Relaxed structures: I4/mmm Sr2TiO4(001) on F-43m AlSb(100)

5 cells of Sr2TiO4(001) on 4 of AlSb(100), with [120] along [01-1]; the film is strained by +0.5% and +0.5% in the plane and −0.1% along its normal. The learned potential PET-MAD placed the film on the substrate, for up to three pairs of terminations. DFT then relaxed up to 6 Å on each side of the interface, with the rest of the substrate held and the rest of the film rigid, and the same atoms of each slab alone.

The interface (32 Al, 60 O, 32 Sb, 30 Sr and 15 Ti atoms), relaxed in r2SCAN+rVV10:
169
Lattice="0 8.7189 0 -8.7189 0 0 0 0 56" pbc="T T F"
Sb -6.259 0.012 7.404
Sb -2.444 0.012 7.398
Sb -6.804 4.372 7.398
Sb -1.899 4.371 7.404
Al -8.712 0.039 8.136
Al -4.352 4.399 8.136
Al -6.523 2.194 8.984
Al -2.176 2.189 8.984
Al -6.535 6.549 8.984
Al -2.163 6.553 8.984
Sb -8.709 2.143 10.576
Sb -4.35 2.217 10.582
Sb -4.349 6.503 10.576
Sb -8.709 6.577 10.582
Al -4.359 0 12.114
Al 0 0 12.114
Al -4.359 4.359 12.114
Al 0 4.359 12.114
Sb -6.539 0 13.655
Sb -2.18 0 13.655
Sb -6.539 4.359 13.655
Sb -2.18 4.359 13.655
Al -6.539 2.18 15.197
Al -2.18 2.18 15.197
Al -6.539 6.539 15.197
Al -2.18 6.539 15.197
Sb -4.359 2.18 16.738
Sb 0 2.18 16.738
Sb -4.359 6.539 16.738
Sb 0 6.539 16.738
Al -4.359 0 18.279
Al 0 0 18.279
Al -4.359 4.359 18.279
Al 0 4.359 18.279
Sb -6.539 0 19.82
Sb -2.18 0 19.82
Sb -6.539 4.359 19.82
Sb -2.18 4.359 19.82
Al -6.539 2.18 21.362
Al -2.18 2.18 21.362
Al -6.539 6.539 21.362
Al -2.18 6.539 21.362
Sb -4.359 2.18 22.903
Sb 0 2.18 22.903
Sb -4.359 6.539 22.903
Sb 0 6.539 22.903
Al -4.359 0 24.444
Al 0 0 24.444
Al -4.359 4.359 24.444
Al 0 4.359 24.444
Sb -2.182 0.024 25.928
Sb -2.178 4.324 25.929
Sb -6.538 0.043 26.041
Sb -6.54 4.32 26.041
Al -2.198 6.532 27.39
Al -2.17 2.173 27.503
Al -6.554 6.542 27.532
Al -6.527 2.181 27.708
Sb -4.299 6.179 29.008
Sb -0.102 6.89 29.009
Sb -4.203 2.169 29.236
Sb -0.127 2.173 29.229
Al -0.983 4.616 30
Al -3.366 8.427 30.002
O -1.363 4.671 31.72
O -2.993 8.361 31.723
Sr -5.741 0.45 32.185
Sr -2.171 2.149 32.154
Sr -7.353 3.859 32.193
Sr -3.962 5.56 32.193
O -6.553 6.501 32.189
Sr -0.41 7.455 32.203
O -8.131 1.237 32.264
O -4.978 3.054 32.261
O -2.188 6.507 33.907
O -1.346 0.399 34.023
O -3.92 1.234 34.035
O -0.453 3.064 34.039
O -3.027 3.896 34.011
O -8.329 5.625 34.024
Ti -6.543 6.511 34.009
O -4.763 7.391 34.01
Ti -8.28 1.295 34.081
Ti -4.807 3.007 34.075
O -5.678 4.772 34.161
Ti -1.317 4.777 34.181
O -7.41 8.245 34.161
Ti -3.055 8.244 34.177
O -6.547 2.148 34.251
Sr -5.718 0.389 35.911
Sr -2.187 2.149 35.898
Sr -7.369 3.911 35.911
Sr -4.015 5.6 35.909
Sr -0.357 7.42 35.91
O -1.35 4.814 36.032
O -3.034 8.201 36.03
O -8.393 1.264 36.121
O -4.7 3.031 36.119
O -6.543 6.508 36.114
O -5.675 0.405 38.379
O -2.187 2.148 38.379
O -7.418 3.892 38.379
O -3.931 5.636 38.379
O -0.443 7.38 38.379
Sr -8.29 1.278 38.539
Sr -4.802 3.021 38.539
Sr -1.314 4.765 38.539
Sr -6.546 6.509 38.539
Sr -3.058 8.253 38.539
Ti -5.674 0.406 40.366
O -1.316 0.406 40.366
O -3.93 1.277 40.367
O -6.547 2.149 40.366
Ti -2.187 2.15 40.366
O -0.443 3.021 40.367
Ti -7.418 3.894 40.366
O -3.059 3.893 40.366
O -5.674 4.765 40.367
O -8.291 5.637 40.366
Ti -3.93 5.637 40.366
O -2.187 6.508 40.367
O -4.803 7.381 40.366
Ti -0.443 7.381 40.366
O -7.418 8.252 40.367
Sr -8.29 1.278 42.193
Sr -4.802 3.022 42.193
Sr -1.314 4.765 42.193
Sr -6.546 6.509 42.193
Sr -3.058 8.253 42.193
O -5.674 0.406 42.354
O -2.187 2.15 42.354
O -7.418 3.894 42.354
O -3.93 5.638 42.354
O -0.443 7.381 42.354
O -8.299 1.273 44.66
O -4.811 3.017 44.66
O -1.324 4.76 44.66
O -6.555 6.504 44.66
O -3.067 8.248 44.66
Sr -5.67 0.409 44.817
Sr -2.183 2.153 44.817
Sr -7.414 3.897 44.817
Sr -3.927 5.641 44.817
Sr -0.439 7.385 44.817
O -1.321 0.403 46.655
Ti -8.286 1.283 46.668
O -3.935 1.275 46.655
O -6.552 2.147 46.655
Ti -4.798 3.026 46.668
O -0.448 3.019 46.655
O -3.065 3.891 46.655
O -5.679 4.763 46.655
Ti -1.31 4.77 46.668
O -8.296 5.634 46.655
Ti -6.542 6.514 46.668
O -2.192 6.507 46.655
O -4.809 7.378 46.655
O -7.423 8.251 46.655
Ti -3.054 8.258 46.668
Sr -5.667 0.413 48.432
Sr -2.179 2.156 48.432
Sr -7.411 3.9 48.432
Sr -3.923 5.644 48.432
Sr -0.435 7.388 48.432
O -8.301 1.271 48.603
O -4.813 3.014 48.603
O -1.326 4.758 48.603
O -6.557 6.502 48.603
O -3.07 8.246 48.603

The strained slab of I4/mmm Sr2TiO4(001) alone (60 O, 30 Sr and 15 Ti atoms), relaxed in r2SCAN+rVV10:
105
Lattice="0 8.7189 0 -8.7189 0 0 0 0 30.24" pbc="T T F"
O -8.293 1.271 6.891
O -4.804 3.014 6.891
O -1.318 4.761 6.892
O -6.55 6.502 6.892
O -3.063 8.247 6.891
Sr -5.677 0.41 7.065
Sr -2.191 2.154 7.065
Sr -7.421 3.9 7.066
Sr -3.934 5.642 7.066
Sr -0.446 7.383 7.065
O -1.318 0.403 8.837
Ti -8.293 1.28 8.826
O -3.933 1.275 8.839
O -6.55 2.147 8.838
Ti -4.806 3.024 8.829
O -0.446 3.018 8.837
O -3.062 3.891 8.839
O -5.677 4.762 8.838
Ti -1.318 4.768 8.83
O -8.293 5.635 8.84
Ti -6.55 6.512 8.83
O -2.19 6.506 8.839
O -4.806 7.378 8.839
O -7.421 8.25 8.839
Ti -3.062 8.255 8.829
Sr -5.677 0.408 10.68
Sr -2.187 2.149 10.68
Sr -7.42 3.893 10.68
Sr -3.933 5.638 10.68
Sr -0.445 7.383 10.68
O -8.294 1.274 10.832
O -4.807 3.017 10.832
O -1.318 4.76 10.832
O -6.549 6.504 10.832
O -3.061 8.249 10.832
O -5.676 0.404 13.133
O -2.188 2.148 13.133
O -7.419 3.891 13.133
O -3.932 5.635 13.133
O -0.444 7.379 13.133
Sr -8.291 1.277 13.293
Sr -4.803 3.02 13.293
Sr -1.316 4.764 13.293
Sr -6.547 6.508 13.293
Sr -3.059 8.252 13.293
Ti -5.675 0.405 15.121
O -1.317 0.405 15.12
O -3.931 1.276 15.121
O -6.548 2.148 15.12
Ti -2.188 2.149 15.121
O -0.444 3.02 15.121
Ti -7.419 3.893 15.121
O -3.061 3.892 15.12
O -5.675 4.764 15.121
O -8.292 5.636 15.12
Ti -3.932 5.636 15.121
O -2.188 6.507 15.121
O -4.804 7.38 15.12
Ti -0.444 7.38 15.121
O -7.419 8.251 15.121
Sr -8.291 1.277 16.948
Sr -4.803 3.021 16.948
Sr -1.316 4.764 16.948
Sr -6.547 6.508 16.948
Sr -3.059 8.252 16.948
O -5.675 0.405 17.108
O -2.188 2.149 17.108
O -7.419 3.893 17.108
O -3.932 5.637 17.108
O -0.444 7.38 17.108
O -8.3 1.272 19.415
O -4.812 3.016 19.415
O -1.325 4.76 19.415
O -6.556 6.503 19.415
O -3.069 8.247 19.415
Sr -5.671 0.409 19.571
Sr -2.184 2.152 19.571
Sr -7.415 3.896 19.571
Sr -3.928 5.64 19.571
Sr -0.44 7.384 19.571
O -1.322 0.402 21.409
Ti -8.287 1.282 21.422
O -3.937 1.274 21.41
O -6.554 2.146 21.409
Ti -4.799 3.026 21.422
O -0.449 3.018 21.41
O -3.066 3.89 21.409
O -5.68 4.762 21.41
Ti -1.312 4.769 21.422
O -8.297 5.633 21.409
Ti -6.543 6.513 21.422
O -2.193 6.506 21.41
O -4.81 7.377 21.409
O -7.424 8.25 21.41
Ti -3.055 8.257 21.422
Sr -5.668 0.412 23.186
Sr -2.18 2.155 23.186
Sr -7.412 3.899 23.186
Sr -3.924 5.643 23.186
Sr -0.437 7.387 23.186
O -8.302 1.27 23.357
O -4.815 3.013 23.357
O -1.327 4.757 23.357
O -6.559 6.501 23.357
O -3.071 8.245 23.357

The interface (32 Al, 60 O, 32 Sb, 30 Sr and 15 Ti atoms), relaxed in r2SCAN+rVV10:
169
Lattice="0 8.7189 0 -8.7189 0 0 0 0 57.6" pbc="T T F"
Sb -2.275 0.003 6.519
Sb -6.635 4.363 6.519
Al -2.163 1.557 8.527
Al -6.527 2.814 8.533
Al -6.522 5.917 8.527
Al -2.167 7.173 8.533
Sb -8.706 2.181 9.929
Sb -4.342 2.196 9.922
Sb -4.346 6.54 9.929
Sb -8.702 6.556 9.922
Al -8.699 0.006 11.485
Al -4.381 0.01 11.474
Al -4.339 4.366 11.485
Al -0.022 4.369 11.474
Sb -6.539 0 13.013
Sb -2.18 0 13.013
Sb -6.539 4.359 13.013
Sb -2.18 4.359 13.013
Al -6.539 2.18 14.555
Al -2.18 2.18 14.555
Al -6.539 6.539 14.555
Al -2.18 6.539 14.555
Sb -4.359 2.18 16.096
Sb 0 2.18 16.096
Sb -4.359 6.539 16.096
Sb 0 6.539 16.096
Al -4.359 0 17.637
Al 0 0 17.637
Al -4.359 4.359 17.637
Al 0 4.359 17.637
Sb -6.539 0 19.179
Sb -2.18 0 19.179
Sb -6.539 4.359 19.179
Sb -2.18 4.359 19.179
Al -6.539 2.18 20.72
Al -2.18 2.18 20.72
Al -6.539 6.539 20.72
Al -2.18 6.539 20.72
Sb -4.359 2.18 22.261
Sb 0 2.18 22.261
Sb -4.359 6.539 22.261
Sb 0 6.539 22.261
Al -4.359 0 23.803
Al 0 0 23.803
Al -4.359 4.359 23.803
Al 0 4.359 23.803
Sb -6.539 0 25.344
Sb -2.18 0 25.344
Sb -6.539 4.359 25.344
Sb -2.18 4.359 25.344
Al -2.159 2.169 26.837
Al -6.488 2.192 26.883
Al -6.504 6.512 26.929
Al -2.189 6.567 26.902
Sb -8.707 2.221 28.345
Sb -4.284 2.285 28.408
Sb -4.323 6.519 28.547
Sb -0.005 6.532 28.466
Al -8.154 0.06 29.724
Al -4.915 0.109 29.707
Al -0.714 4.33 29.786
Al -3.348 4.351 29.848
Sb -6.532 0.722 31.562
Sb -1.876 3.355 31.946
O -1.518 3.537 33.97
O -4.949 1.779 34.276
Sr -7.613 2.611 34.322
O -6.747 5.203 34.254
Sr -0.682 6.087 34.336
O -3.287 6.976 34.264
O -8.628 8.682 34.264
Sr -2.425 0.806 34.355
Sr -4.202 4.356 34.355
Sr -5.862 7.756 34.357
O -6.766 0.855 36.133
Ti -5.017 1.718 36.139
O -0.675 1.77 36.131
O -8.547 4.341 36.127
O -2.399 5.188 36.144
Ti -8.51 8.703 36.122
O -3.243 2.618 36.169
O -5.909 3.466 36.193
Ti -6.781 5.207 36.152
O -5.03 6.073 36.201
Ti -3.274 6.946 36.166
O -7.644 6.964 36.175
O -1.548 7.825 36.221
O -4.153 8.695 36.203
Ti -1.539 3.468 36.346
Sr -2.425 0.795 38.015
Sr -7.58 2.563 38.009
Sr -4.219 4.358 38.015
Sr -0.636 6.149 38.014
Sr -5.902 7.834 38.003
O -8.52 0.02 38.175
O -5.014 1.743 38.182
O -1.519 3.48 38.181
O -6.806 5.202 38.176
O -3.276 6.926 38.187
O -2.409 0.855 40.474
O -7.641 2.599 40.474
O -4.153 4.343 40.474
O -0.666 6.086 40.474
O -5.897 7.83 40.474
Sr -5.025 1.728 40.634
Sr -1.537 3.472 40.634
Sr -6.768 5.215 40.634
Sr -3.281 6.959 40.634
Sr -8.512 8.703 40.634
O -6.77 0.856 42.461
Ti -2.409 0.856 42.461
O -0.665 1.727 42.461
Ti -7.641 2.6 42.461
O -3.282 2.6 42.461
O -5.897 3.471 42.461
O -8.513 4.343 42.461
Ti -4.153 4.344 42.461
O -2.409 5.215 42.461
O -5.026 6.087 42.461
Ti -0.665 6.088 42.461
O -7.64 6.959 42.461
Ti -5.897 7.831 42.461
O -1.538 7.831 42.461
O -4.153 8.702 42.461
Sr -5.024 1.728 44.288
Sr -1.537 3.472 44.288
Sr -6.768 5.216 44.288
Sr -3.281 6.96 44.288
Sr -8.512 8.703 44.288
O -2.409 0.856 44.449
O -7.641 2.6 44.449
O -4.153 4.344 44.449
O -0.665 6.088 44.449
O -5.897 7.832 44.449
O -5.034 1.723 46.755
O -1.546 3.467 46.755
O -6.778 5.211 46.755
O -3.29 6.955 46.755
O -8.521 8.698 46.755
Sr -2.405 0.86 46.912
Sr -7.637 2.604 46.912
Sr -4.149 4.347 46.912
Sr -0.662 6.091 46.912
Sr -5.893 7.835 46.912
O -6.775 0.853 48.75
O -3.287 2.597 48.75
O -8.519 4.341 48.75
O -5.031 6.085 48.75
O -1.544 7.828 48.75
Ti -5.021 1.733 48.763
O -0.67 1.726 48.75
O -5.902 3.469 48.75
Ti -1.533 3.477 48.763
Ti -6.764 5.22 48.763
O -2.414 5.213 48.75
O -7.646 6.957 48.75
Ti -3.277 6.964 48.763
Ti -8.508 8.708 48.763
O -4.158 8.701 48.75
Sr -2.402 0.863 50.527
Sr -7.633 2.607 50.527
Sr -4.146 4.351 50.527
Sr -0.658 6.094 50.527
Sr -5.889 7.838 50.527
O -5.036 1.721 50.697
O -1.548 3.465 50.697
O -6.78 5.208 50.697
O -3.292 6.952 50.697
O -8.524 8.696 50.697
